Relaxed structures: I4/mcm W5Si3(100) on Pnma Sr3GeO(010)

2 cells of W5Si3(100) on 2 of Sr3GeO(010), with [010] along [10-1]; the film is strained by +5.0% and +2.2% in the plane and −2.2% along its normal. The learned potential PET-MAD placed the film on the substrate, for up to three pairs of terminations. DFT then relaxed up to 6 Å on each side of the interface, with the rest of the substrate held and the rest of the film rigid, and the same atoms of each slab alone.

The interface (20 Ge, 20 O, 36 Si, 60 Sr and 60 W atoms), relaxed in r2SCAN+rVV10:
196
Lattice="7.1166 7.1282 0 -7.1166 7.1282 0 0 0 53.76" pbc="T T F"
O -3.478 3.915 6.747
O 3.639 3.915 6.747
Sr -1.606 5 6.945
Sr -1.606 12.128 6.945
Sr -5.075 5.384 6.988
Sr 2.041 5.384 6.988
Sr -3.649 9.92 8.775
Sr 3.467 9.92 8.775
Sr -0.098 0.613 9.05
Ge 0.242 3.669 9.101
Ge -3.261 6.902 9.061
Ge 3.856 6.902 9.061
Sr -0.098 7.742 9.05
Ge 0.242 10.797 9.101
Sr -1.58 5.107 11.197
Sr -5.11 5.509 11.182
Sr 2.006 5.509 11.182
Sr -1.58 12.235 11.197
O 0.027 0.052 11.518
O 0.027 7.18 11.518
O -3.538 10.638 11.59
O 3.579 10.637 11.59
Sr 1.606 1.997 11.88
Sr -1.987 8.707 11.876
Sr 5.129 8.707 11.876
Sr 1.606 9.125 11.88
Ge -0.117 3.537 14.074
Sr -3.513 3.969 14.074
Sr 3.603 3.969 14.074
Sr 0.045 6.723 14.074
Ge -3.675 7.155 14.074
Ge 3.441 7.155 14.074
Ge -0.117 10.665 14.074
Sr 0.045 13.851 14.074
Sr 1.608 1.954 16.297
Sr -1.95 8.738 16.297
Sr 5.166 8.738 16.297
Sr 1.608 9.082 16.297
O 0 0 16.592
O -3.558 3.564 16.592
O 3.558 3.564 16.592
O 0 7.128 16.592
Sr -1.608 5.174 16.886
Sr -5.166 5.518 16.886
Sr 1.95 5.518 16.886
Sr -1.608 12.302 16.886
Sr -0.045 0.405 19.109
Ge 0.117 3.591 19.109
Ge -3.441 7.101 19.109
Ge 3.675 7.101 19.109
Sr -0.045 7.533 19.109
Sr -3.603 10.287 19.109
Sr 3.513 10.287 19.109
Ge 0.117 10.719 19.109
Sr -1.608 5.174 21.331
Sr -5.166 5.518 21.331
Sr 1.95 5.518 21.331
Sr -1.608 12.302 21.331
O 0 0 21.626
O -3.558 3.564 21.626
O 3.558 3.564 21.626
O 0 7.128 21.626
Sr 1.608 1.954 21.92
Sr -1.95 8.738 21.92
Sr 5.166 8.738 21.92
Sr 1.608 9.082 21.92
Ge -0.117 3.537 24.143
Sr -3.513 3.969 24.143
Sr 3.603 3.969 24.143
Sr 0.045 6.723 24.143
Ge -3.675 7.155 24.143
Ge 3.441 7.155 24.143
Ge -0.117 10.665 24.143
Sr 0.045 13.851 24.143
Sr 1.723 1.852 26.197
Sr -1.784 8.794 26.404
O -0.046 7.057 26.503
Sr 5.248 8.975 26.517
O 0.018 0.048 26.644
O 3.518 3.548 26.609
Sr 1.722 8.893 26.553
O 3.521 10.725 26.581
Sr -1.787 12.462 26.833
Sr -5.293 5.332 26.922
Sr 1.733 5.414 26.939
Sr -1.777 5.319 27.204
Ge -0.066 10.546 28.763
Ge 3.841 7.214 28.984
Sr 0.225 0.587 29.063
Ge 0.112 3.604 29.06
Ge -3.703 6.987 29.13
Sr -3.693 10.067 29.12
Sr 2.936 10.146 29.888
Sr -0.864 7.99 30.333
Sr -1.353 12.486 30.691
Sr 1.934 5.519 30.781
O 3.811 4.032 31.18
O -3.447 3.644 32.133
Sr -1.028 3.228 32.171
Sr -3.881 6.126 32.218
W -2.923 11.229 33.041
W 3.575 7.16 33.155
W 0.878 7.853 33.186
W 0.098 10.545 33.164
Si 2.783 9.852 33.29
Si -1.742 8.847 33.7
Si 1.858 5.291 33.807
Si -1.132 12.964 33.77
W -0.69 6.32 34.734
W 4.959 8.451 34.816
W -4.233 9.887 34.811
W 1.42 11.989 34.807
Si 0.361 2.032 35.192
Si -4.981 7.374 35.205
Si -1.417 3.825 35.268
Si -3.186 5.591 35.267
W 2.171 7.402 35.443
W 0.366 9.18 35.428
W 3.931 5.602 35.479
W -1.425 10.928 35.486
W 1.071 4.519 36.09
W -2.476 8.093 36.067
W 3.196 10.223 36.067
W -0.334 13.813 36.088
Si 0.061 7.067 36.985
Si 4.238 7.684 37.031
Si -3.518 10.633 37.021
Si 0.667 11.251 37.023
W -1.017 2.411 37.499
W -1.792 5.223 37.508
W -4.595 5.99 37.501
W -5.362 8.771 37.502
W 2.451 5.914 37.996
W 1.807 8.836 38.001
W -1.103 9.457 37.997
W -1.737 12.395 37.992
Si -3.493 3.51 38.501
Si 0.659 4.106 38.519
Si -7.052 7.075 38.516
Si -2.905 7.675 38.51
W -0.339 6.682 39.408
W 4.619 8.071 39.404
W -3.897 10.246 39.408
W 1.06 11.635 39.404
W 0.365 2.026 40.09
W -1.417 3.807 40.093
W -3.194 5.59 40.09
Si 3.92 5.593 40.091
W -4.975 7.371 40.093
Si 2.141 7.375 40.09
Si 0.362 9.157 40.091
Si -1.417 10.939 40.09
W 1.442 4.897 40.772
W -2.116 8.461 40.772
W 2.837 9.856 40.773
W -0.721 13.42 40.773
Si -1.701 1.734 41.673
Si -5.26 5.298 41.673
Si -1.129 5.881 41.671
Si -4.687 9.445 41.671
W 3.611 7.069 42.179
W 0.665 7.683 42.18
W 0.052 10.633 42.179
W -2.893 11.247 42.18
W -0.026 3.429 42.735
W -2.807 4.196 42.737
W -3.584 6.993 42.735
W -6.365 7.76 42.737
Si 1.829 5.277 43.142
Si -1.729 8.842 43.142
Si 2.454 9.466 43.144
Si -1.104 13.03 43.144
W -0.729 6.287 44.123
W 5.011 8.469 44.12
W -4.287 9.851 44.123
W 1.452 12.033 44.12
W 3.919 5.587 44.706
W 2.136 7.368 44.702
W 0.36 9.151 44.706
W -1.423 10.933 44.702
Si 0.36 2.027 45.008
Si -1.414 3.81 45.015
Si -3.198 5.591 45.008
Si -4.972 7.374 45.015
W 1.114 4.567 45.404
W -2.444 8.131 45.404
W 3.169 10.18 45.409
W -0.39 13.744 45.409
Si -0.013 6.994 46.443
Si 4.314 7.766 46.438
Si -3.571 10.558 46.443
Si 0.755 11.331 46.438
W 2.574 6.041 47.022
W 1.712 8.737 47.028
W -0.984 9.605 47.022
W -1.846 12.301 47.028

The strained slab of I4/mcm W5Si3(100) alone (36 Si and 60 W atoms), relaxed in r2SCAN+rVV10:
96
Lattice="7.1166 7.1282 0 -7.1166 7.1282 0 0 0 26.88" pbc="T T F"
W 3.553 6.975 6.566
W 0.726 7.71 6.565
W -0.006 10.539 6.566
W -2.832 11.274 6.565
Si 1.777 5.21 7.016
Si -1.781 8.774 7.015
Si 2.494 9.483 7.015
Si -1.064 13.047 7.015
W -0.698 6.299 8.164
W 4.962 8.406 8.163
W -4.257 9.863 8.164
W 1.403 11.97 8.163
Si 0.352 2.005 8.512
Si -1.425 3.789 8.517
Si -3.206 5.569 8.512
Si -4.983 7.353 8.516
W 3.912 5.576 8.795
W 2.127 7.352 8.797
W 0.354 9.14 8.795
W -1.432 10.916 8.797
W 1.061 4.495 9.419
W -2.497 8.059 9.419
W 3.206 10.206 9.418
W -0.352 13.77 9.418
Si 0.041 7.046 10.374
Si 4.22 7.661 10.372
Si -3.518 10.61 10.374
Si 0.662 11.225 10.372
W -1.03 2.399 10.838
W -1.822 5.177 10.84
W -4.589 5.963 10.838
W -5.381 8.741 10.839
W 2.452 5.89 11.347
W 1.813 8.813 11.346
W -1.107 9.454 11.347
W -1.745 12.377 11.346
Si 0.649 4.086 11.86
Si -2.91 7.65 11.86
Si 3.617 10.616 11.859
Si 0.059 14.18 11.859
W -0.346 6.659 12.759
W 4.611 8.048 12.754
W -3.905 10.223 12.759
W 1.053 11.612 12.754
W 0.357 2.003 13.44
W -1.425 3.784 13.443
W -3.201 5.567 13.44
Si 3.912 5.57 13.441
W -4.983 7.348 13.443
Si 2.134 7.352 13.44
Si 0.354 9.134 13.441
Si -1.425 10.916 13.44
W 1.434 4.874 14.123
W -2.124 8.438 14.123
W 2.829 9.833 14.124
W -0.729 13.397 14.124
Si -1.709 1.711 15.024
Si -5.267 5.275 15.024
Si -1.137 5.858 15.021
Si -4.695 9.422 15.021
W 3.603 7.046 15.53
W 0.658 7.66 15.53
W 0.045 10.61 15.53
W -2.901 11.224 15.53
W -0.034 3.406 16.085
W -2.815 4.173 16.087
W -3.592 6.97 16.085
W -6.373 7.737 16.087
Si 1.822 5.254 16.492
Si -1.737 8.819 16.492
Si 2.446 9.443 16.494
Si -1.112 13.007 16.494
W -0.737 6.264 17.473
W 5.003 8.446 17.471
W -4.295 9.828 17.473
W 1.445 12.01 17.471
W 3.911 5.564 18.056
W 2.128 7.345 18.053
W 0.353 9.128 18.056
W -1.43 10.909 18.053
Si 0.353 2.004 18.358
Si -1.422 3.787 18.366
Si -3.205 5.568 18.358
Si -4.98 7.351 18.366
W 1.107 4.544 18.755
W -2.452 8.108 18.755
W 3.161 10.156 18.759
W -0.397 13.72 18.759
Si -0.021 6.971 19.793
Si 4.306 7.743 19.788
Si -3.579 10.535 19.793
Si 0.747 11.307 19.788
W 2.566 6.018 20.372
W 1.704 8.714 20.379
W -0.992 9.582 20.372
W -1.854 12.278 20.379
